Relaxed structures: Pbca HfO2(001) on Cmcm CsCuO(100)

1 cell of HfO2(001) on 1 of CsCuO(100), with [100] along [001]; the film is strained by +2.5% and −2.4% in the plane and −0.1% along its normal. The learned potential PET-MAD placed the film on the substrate, for up to three pairs of terminations. DFT then relaxed up to 6 Å on each side of the interface, with the rest of the substrate held and the rest of the film rigid, and the same atoms of each slab alone.

The interface (16 Cs, 16 Cu, 28 Hf and 72 O atoms), relaxed in r2SCAN+rVV10:
132
Lattice="4.9161 0 0 0 10.2176 0 0 0 56" pbc="T T F"
Cs 1.233 2.037 7.548
Cs 3.693 8.2 7.553
O 3.677 3.778 7.705
Cu 2.45 5.121 7.697
Cu 4.91 5.117 7.697
O 1.221 6.461 7.704
Cu 0 0.002 10.487
Cu 2.457 0.006 10.487
O 1.227 1.343 10.48
O 3.684 8.884 10.487
Cs 3.691 3.24 10.629
Cs 1.236 6.99 10.632
Cs 1.229 1.838 13.588
O 3.687 3.764 13.588
Cu 0 5.109 13.588
Cu 2.458 5.109 13.588
O 1.229 6.453 13.588
Cs 3.687 8.38 13.588
Cu 0 0 16.591
Cu 2.458 0 16.591
O 1.229 1.344 16.591
Cs 3.687 3.271 16.591
Cs 1.229 6.947 16.591
O 3.687 8.873 16.591
Cs 1.229 1.838 19.594
O 3.687 3.764 19.594
Cu 0 5.109 19.594
Cu 2.458 5.109 19.594
O 1.229 6.453 19.594
Cs 3.687 8.38 19.594
Cu 0 0 22.597
Cu 2.458 0 22.597
O 1.229 1.344 22.597
Cs 3.687 3.271 22.597
Cs 1.229 6.947 22.597
O 3.687 8.873 22.597
Cs 3.725 8.376 25.498
Cs 1.285 1.739 25.611
Cu 0.025 5.089 25.604
Cu 2.481 5.104 25.624
O 1.248 6.432 25.589
O 3.705 3.776 25.658
O 4.037 0.51 27.329
Cu 2.807 10.003 28.411
Cs 0.999 6.714 28.544
Cu 0.342 10.088 28.499
Cs 3.567 3.158 28.584
O 1.604 9.355 29.65
O 1.296 1.815 30.498
O 3.549 6.705 30.665
O 0.958 4.556 30.87
O 4.09 9.69 31.135
Hf 2.22 0.166 31.281
Hf 2.472 5.466 31.779
Hf 0.342 2.848 31.916
Hf 4.661 7.982 31.958
O 3.364 3.742 32.215
O 1.663 8.783 32.37
O 1.448 1.333 33.023
O 1.158 6.517 33.023
O 3.945 1.517 33.065
O 3.645 6.517 33.197
O 0.933 3.867 33.597
O 4.222 8.895 33.729
Hf 2.64 2.698 34.133
Hf 2.416 7.894 34.201
Hf 0.111 0.44 34.486
Hf 0.029 5.508 34.537
O 3.189 4.501 34.995
O 1.901 9.666 35.019
O 3.798 1.774 35.611
O 1.253 6.887 35.593
O 1.346 1.848 35.685
O 3.704 6.928 35.746
O 0.657 4.547 36.318
O 4.409 9.653 36.316
Hf 2.555 0.396 36.787
Hf 2.513 5.507 36.786
Hf 0.053 2.768 37.138
Hf 0.1 7.877 37.138
O 3.115 3.725 37.606
O 1.953 8.834 37.607
O 1.292 1.364 38.212
O 3.775 6.474 38.212
O 3.75 1.364 38.316
O 1.317 6.475 38.318
O 0.657 3.725 38.922
O 4.41 8.836 38.921
Hf 2.511 2.765 39.392
Hf 2.558 7.877 39.392
Hf 0.097 0.395 39.741
Hf 0.054 5.504 39.74
O 3.115 4.547 40.21
O 1.951 9.655 40.211
O 3.773 1.799 40.816
O 1.295 6.907 40.815
O 1.315 1.798 40.92
O 3.755 6.907 40.92
O 0.657 4.547 41.526
O 4.409 9.653 41.523
Hf 2.555 0.396 41.995
Hf 2.513 5.507 41.994
Hf 0.053 2.768 42.346
Hf 0.1 7.877 42.346
O 3.115 3.725 42.814
O 1.953 8.834 42.815
O 1.252 1.329 43.395
O 3.818 6.439 43.394
O 3.715 1.389 43.565
O 1.354 6.498 43.566
O 0.726 3.75 44.114
O 4.342 8.862 44.113
Hf 2.5 2.764 44.617
Hf 2.571 7.873 44.617
Hf 4.889 0.412 44.986
Hf 0.182 5.52 44.987
O 3.345 4.451 45.502
O 1.723 9.557 45.503
O 1.22 1.778 45.945
O 3.852 6.888 45.944
O 3.668 1.774 46.173
O 1.406 6.88 46.174
O 0.934 4.551 46.838
O 4.135 9.659 46.835
Hf 2.236 0.339 47.265
Hf 2.836 5.45 47.264
Hf 0.07 2.836 47.435
Hf 0.086 7.946 47.432
O 3.462 3.844 48.213
O 1.607 8.954 48.216
O 1.2 1.615 48.457
O 3.869 6.728 48.457

The slab of Cmcm CsCuO(100) alone (16 Cs, 16 Cu and 16 O atoms), relaxed in r2SCAN+rVV10:
48
Lattice="4.9161 0 0 0 10.2176 0 0 0 34.56" pbc="T T F"
Cs 1.233 2.037 6.737
Cs 3.693 8.2 6.742
O 3.677 3.778 6.893
Cu 2.45 5.121 6.885
Cu 4.91 5.117 6.885
O 1.221 6.461 6.892
Cu 0 0.002 9.675
Cu 2.457 0.006 9.675
O 1.227 1.343 9.669
O 3.684 8.884 9.676
Cs 3.691 3.24 9.817
Cs 1.236 6.99 9.82
Cs 1.229 1.838 12.776
O 3.687 3.764 12.776
Cu 0 5.109 12.776
Cu 2.458 5.109 12.776
O 1.229 6.453 12.776
Cs 3.687 8.38 12.776
Cu 0 0 15.779
Cu 2.458 0 15.779
O 1.229 1.344 15.779
Cs 3.687 3.271 15.779
Cs 1.229 6.947 15.779
O 3.687 8.873 15.779
Cs 1.229 1.838 18.782
O 3.687 3.764 18.782
Cu 0 5.109 18.782
Cu 2.458 5.109 18.782
O 1.229 6.453 18.782
Cs 3.687 8.38 18.782
Cu 0 0 21.786
Cu 2.458 0 21.786
O 1.229 1.344 21.786
Cs 3.687 3.271 21.786
Cs 1.229 6.947 21.786
O 3.687 8.873 21.786
Cs 1.23 1.848 24.753
Cs 3.687 8.359 24.752
O 3.684 3.77 24.876
Cu 2.455 5.102 24.874
Cu 4.913 5.104 24.874
O 1.226 6.436 24.87
O 1.226 1.331 27.655
O 3.684 8.864 27.656
Cu 2.454 10.206 27.659
Cu 4.912 10.207 27.659
Cs 3.688 3.075 27.802
Cs 1.227 7.121 27.802

The strained slab of Pbca HfO2(001) alone (28 Hf and 56 O atoms), relaxed in r2SCAN+rVV10:
84
Lattice="4.9161 0 0 0 10.2176 0 0 0 32" pbc="T T F"
O 1.418 1.545 7.114
O 3.598 6.654 7.114
O 0.956 4.432 7.381
O 4.06 9.541 7.38
Hf 2.518 0.308 8.141
Hf 2.499 5.417 8.141
Hf 0.354 2.806 8.297
Hf 4.662 7.915 8.296
O 3.355 3.694 8.732
O 1.662 8.803 8.732
O 3.84 1.372 9.408
O 1.177 6.481 9.409
O 1.372 1.365 9.621
O 3.645 6.474 9.621
O 0.855 3.8 10.07
O 4.161 8.909 10.069
Hf 2.613 2.733 10.587
Hf 2.404 7.842 10.586
Hf 0.083 0.379 10.947
Hf 0.018 5.488 10.947
O 3.15 4.51 11.448
O 1.866 9.618 11.448
O 3.789 1.76 12.002
O 1.228 6.869 12.002
O 1.337 1.822 12.174
O 3.68 6.931 12.174
O 4.383 9.638 12.75
O 0.632 4.532 12.752
Hf 2.529 0.38 13.221
Hf 2.487 5.491 13.22
Hf 0.028 2.753 13.572
Hf 0.074 7.862 13.572
O 3.089 3.71 14.041
O 1.927 8.819 14.041
O 1.267 1.349 14.646
O 3.749 6.458 14.646
O 3.725 1.349 14.751
O 1.292 6.46 14.752
O 0.632 3.709 15.357
O 4.385 8.82 15.355
Hf 2.486 2.75 15.826
Hf 2.532 7.861 15.826
Hf 0.071 0.38 16.175
Hf 0.029 5.489 16.175
O 3.089 4.532 16.645
O 1.926 9.64 16.645
O 3.748 1.784 17.25
O 1.27 6.892 17.25
O 1.289 1.782 17.355
O 3.729 6.892 17.354
O 0.632 4.532 17.96
O 4.383 9.638 17.958
Hf 2.529 0.38 18.429
Hf 2.487 5.491 18.428
Hf 0.028 2.753 18.78
Hf 0.074 7.862 18.78
O 3.089 3.71 19.249
O 1.927 8.819 19.249
O 1.226 1.314 19.829
O 3.792 6.423 19.829
O 3.689 1.373 19.999
O 1.329 6.483 20
O 0.7 3.735 20.549
O 4.316 8.847 20.547
Hf 2.475 2.749 21.051
Hf 2.545 7.858 21.051
Hf 4.863 0.397 21.421
Hf 0.157 5.504 21.422
O 3.32 4.436 21.936
O 1.698 9.542 21.938
O 1.195 1.762 22.379
O 3.827 6.873 22.378
O 3.642 1.759 22.607
O 1.381 6.864 22.609
O 0.908 4.536 23.273
O 4.11 9.644 23.269
Hf 2.21 0.324 23.7
Hf 2.811 5.434 23.698
Hf 0.044 2.821 23.869
Hf 0.06 7.93 23.866
O 3.436 3.828 24.647
O 1.581 8.939 24.65
O 1.175 1.6 24.892
O 3.844 6.713 24.891
